Relaxed structures: R-3 CaSnO3(0001) on P63/mmc BaNiO3(10-10)

2 cells of CaSnO3(0001) on 2 of BaNiO3(10-10), with [1-210] along [1-210]; the film is strained by +2.0% and −0.1% in the plane and −0.8% along its normal. The learned potential PET-MAD placed the film on the substrate, for up to three pairs of terminations. DFT then relaxed up to 6 Å on each side of the interface, with the rest of the substrate held and the rest of the film rigid, and the same atoms of each slab alone.

The interface (20 Ba, 16 Ca, 20 Ni, 108 O and 16 Sn atoms), relaxed in r2SCAN+rVV10:
180
Lattice="0 5.6156 0 -9.5271 0 0 0 0 56" pbc="T T F"
O -5.953 0.001 6.505
O -1.189 0.001 6.505
Ba -5.957 2.812 6.514
Ba -1.194 2.812 6.514
O -8.333 1.274 7.234
O -3.569 1.274 7.234
O -8.333 4.341 7.236
O -3.57 4.341 7.236
Ni -9.518 0.002 7.916
Ni -7.149 0.001 7.917
Ni -4.755 0.002 7.916
Ni -2.386 0.001 7.917
O -5.951 1.259 8.648
O -1.187 1.259 8.648
O -5.951 4.358 8.647
O -1.188 4.358 8.647
O -8.332 0.002 9.385
O -3.568 0.002 9.385
Ba -8.339 2.808 9.625
Ba -3.576 2.808 9.625
Ba -5.954 0 11.221
Ba -1.191 0 11.221
O -5.954 2.808 11.4
O -1.191 2.808 11.4
O -8.336 1.559 12.121
O -3.573 1.559 12.121
O -8.336 4.057 12.121
O -3.573 4.057 12.121
Ni -7.145 2.808 12.842
Ni -4.763 2.808 12.842
Ni -2.382 2.808 12.842
Ni 0 2.808 12.842
O -5.954 1.559 13.563
O -1.191 1.559 13.563
O -5.954 4.057 13.563
O -1.191 4.057 13.563
O -8.336 2.808 14.284
O -3.573 2.808 14.284
Ba -8.336 0 14.463
Ba -3.573 0 14.463
Ba -5.954 2.808 16.084
Ba -1.191 2.808 16.084
O -5.954 0 16.263
O -1.191 0 16.263
O -8.336 1.249 16.984
O -3.573 1.249 16.984
O -8.336 4.367 16.984
O -3.573 4.367 16.984
Ni -7.145 0 17.705
Ni -4.763 0 17.705
Ni -2.382 0 17.705
Ni 0 0 17.705
O -5.954 1.249 18.426
O -1.191 1.249 18.426
O -5.954 4.367 18.426
O -1.191 4.367 18.426
O -8.336 0 19.147
O -3.573 0 19.147
Ba -8.336 2.808 19.326
Ba -3.573 2.808 19.326
Ba -5.954 0 20.948
Ba -1.191 0 20.948
O -5.954 2.808 21.127
O -1.191 2.808 21.127
O -8.336 1.559 21.848
O -3.573 1.559 21.848
O -8.336 4.057 21.848
O -3.573 4.057 21.848
Ni -7.145 2.808 22.569
Ni -4.763 2.808 22.569
Ni -2.382 2.808 22.569
Ni 0 2.808 22.569
O -5.954 1.559 23.29
O -1.191 1.559 23.29
O -5.954 4.057 23.29
O -1.191 4.057 23.29
O -8.336 2.808 24.011
O -3.573 2.808 24.011
Ba -3.569 0 24.186
Ba -8.311 5.612 24.196
Ba -5.932 2.781 25.84
Ba -1.16 2.84 25.805
O -1.072 0.014 25.972
O -5.858 5.57 26.029
O -8.2 1.21 26.719
O -3.532 1.263 26.689
O -3.462 4.39 26.727
O -8.269 4.341 26.751
Ni -9.428 0.007 27.432
Ni -2.293 0.048 27.389
Ni -4.672 0.004 27.457
Ni -7.052 5.576 27.463
O -1.085 1.339 28.082
O -5.877 1.197 28.209
O -5.845 4.339 28.233
O -1.128 4.456 28.191
O -3.439 0.067 28.835
O -8.239 5.591 28.875
Ba -3.594 2.91 29.137
Ba -8.33 2.723 29.164
Ca -1.473 0.455 30.165
Ca -6.208 5.262 30.478
O -9.193 1.182 31.416
O -3.243 1.157 31.428
O -6.291 1.644 31.38
O -4.466 4.027 31.419
O -7.918 3.963 31.467
O -1.512 4.32 31.467
Sn -4.648 2.239 32.479
Sn -9.368 4.998 32.506
Sn -7.83 2.214 32.701
Sn -3.081 5.019 32.709
O -8.07 0.429 33.749
O -4.477 0.545 33.725
O -1.401 0.052 33.767
O -6.172 2.854 33.775
O -3.355 3.25 33.763
O -9.189 3.351 33.77
Ca -1.475 2.202 34.596
Ca -6.234 4.989 34.644
Ca -4.675 2.204 35.591
Ca -9.442 5.019 35.604
O -6.421 1.027 36.464
O -2.821 1.207 36.47
O -9.526 1.516 36.462
O -1.657 3.835 36.464
O -7.585 4.014 36.47
O -4.763 4.323 36.462
Sn -7.833 2.191 37.421
Sn -3.07 4.999 37.421
Sn -1.498 2.188 37.818
Sn -6.261 4.996 37.818
O -4.569 0.057 38.777
O -1.747 0.366 38.77
O -7.674 0.543 38.774
O -9.332 2.865 38.777
O -6.51 3.174 38.77
O -2.911 3.351 38.774
Ca -4.656 2.18 39.693
Ca -9.42 4.988 39.693
Ca -7.851 2.199 40.59
Ca -3.088 5.007 40.59
O -0.069 1.027 41.508
O -5.997 1.207 41.514
O -3.175 1.516 41.506
O -4.833 3.835 41.508
O -1.233 4.014 41.514
O -7.938 4.323 41.506
Sn -1.482 2.191 42.465
Sn -6.245 4.999 42.465
Sn -4.673 2.188 42.862
Sn -9.437 4.996 42.862
O -7.744 0.057 43.821
O -4.923 0.366 43.814
O -1.323 0.543 43.817
O -2.981 2.865 43.821
O -0.159 3.174 43.814
O -6.087 3.351 43.817
Ca -7.832 2.18 44.737
Ca -3.068 4.988 44.737
Ca -1.506 2.188 45.626
Ca -6.269 4.995 45.626
O -3.255 1.045 46.565
O -9.202 1.17 46.565
O -6.33 1.485 46.556
O -8.018 3.853 46.565
O -4.438 3.978 46.565
O -1.567 4.292 46.556
Sn -4.668 2.168 47.624
Sn -9.432 4.976 47.624
Sn -7.859 2.165 47.843
Sn -3.095 4.973 47.843
O -1.457 0.053 48.85
O -6.221 2.861 48.85
O -8.069 0.385 48.852
O -4.495 0.458 48.854
O -3.305 3.193 48.852
O -9.259 3.266 48.854
Ca -1.497 2.145 49.477
Ca -6.261 4.952 49.477

The strained slab of R-3 CaSnO3(0001) alone (16 Ca, 48 O and 16 Sn atoms), relaxed in r2SCAN+rVV10:
80
Lattice="0 5.6156 0 -9.5271 0 0 0 0 32" pbc="T T F"
Ca -1.464 2.241 6.715
Ca -6.228 5.049 6.714
O -3.241 1.115 7.279
O -9.176 1.183 7.282
O -6.268 1.538 7.277
O -8.005 3.922 7.278
O -4.413 3.992 7.282
O -1.505 4.346 7.277
Sn -4.633 2.218 8.295
Sn -9.397 5.025 8.294
Sn -7.822 2.214 8.506
Sn -3.058 5.023 8.506
O -1.398 0.095 9.575
O -8.046 0.403 9.564
O -4.476 0.526 9.564
O -6.162 2.903 9.576
O -3.282 3.212 9.564
O -9.24 3.333 9.564
Ca -1.459 2.195 10.523
Ca -6.222 5.003 10.523
Ca -4.658 2.206 11.409
Ca -9.422 5.013 11.409
O -6.404 1.027 12.322
O -2.805 1.206 12.327
O -9.51 1.515 12.32
O -1.641 3.834 12.322
O -7.568 4.014 12.327
O -4.746 4.322 12.32
Sn -7.817 2.191 13.278
Sn -3.054 4.998 13.278
Sn -1.482 2.188 13.675
Sn -6.245 4.996 13.675
O -4.552 0.057 14.634
O -1.731 0.365 14.627
O -7.658 0.542 14.631
O -9.316 2.865 14.634
O -6.494 3.173 14.627
O -2.895 3.35 14.631
Ca -4.64 2.18 15.55
Ca -9.403 4.988 15.55
Ca -7.835 2.198 16.448
Ca -3.072 5.006 16.448
O -0.053 1.027 17.366
O -5.981 1.206 17.371
O -3.159 1.515 17.364
O -4.816 3.834 17.366
O -1.217 4.014 17.371
O -7.922 4.322 17.364
Sn -1.466 2.191 18.322
Sn -6.229 4.998 18.322
Sn -4.657 2.188 18.719
Sn -9.421 4.996 18.719
O -7.728 0.057 19.678
O -4.906 0.365 19.671
O -1.307 0.542 19.675
O -2.965 2.865 19.678
O -0.143 3.173 19.671
O -6.07 3.35 19.675
Ca -7.816 2.18 20.594
Ca -3.052 4.988 20.594
Ca -1.489 2.187 21.483
Ca -6.253 4.995 21.483
O -3.239 1.044 22.423
O -9.185 1.169 22.423
O -6.314 1.484 22.414
O -8.002 3.852 22.423
O -4.422 3.977 22.423
O -1.551 4.292 22.414
Sn -4.652 2.168 23.481
Sn -9.416 4.975 23.481
Sn -7.843 2.164 23.701
Sn -3.079 4.972 23.701
O -1.441 0.053 24.707
O -8.053 0.385 24.709
O -4.479 0.457 24.711
O -6.205 2.86 24.707
O -3.289 3.192 24.709
O -9.243 3.265 24.711
Ca -1.481 2.144 25.335
Ca -6.245 4.952 25.335
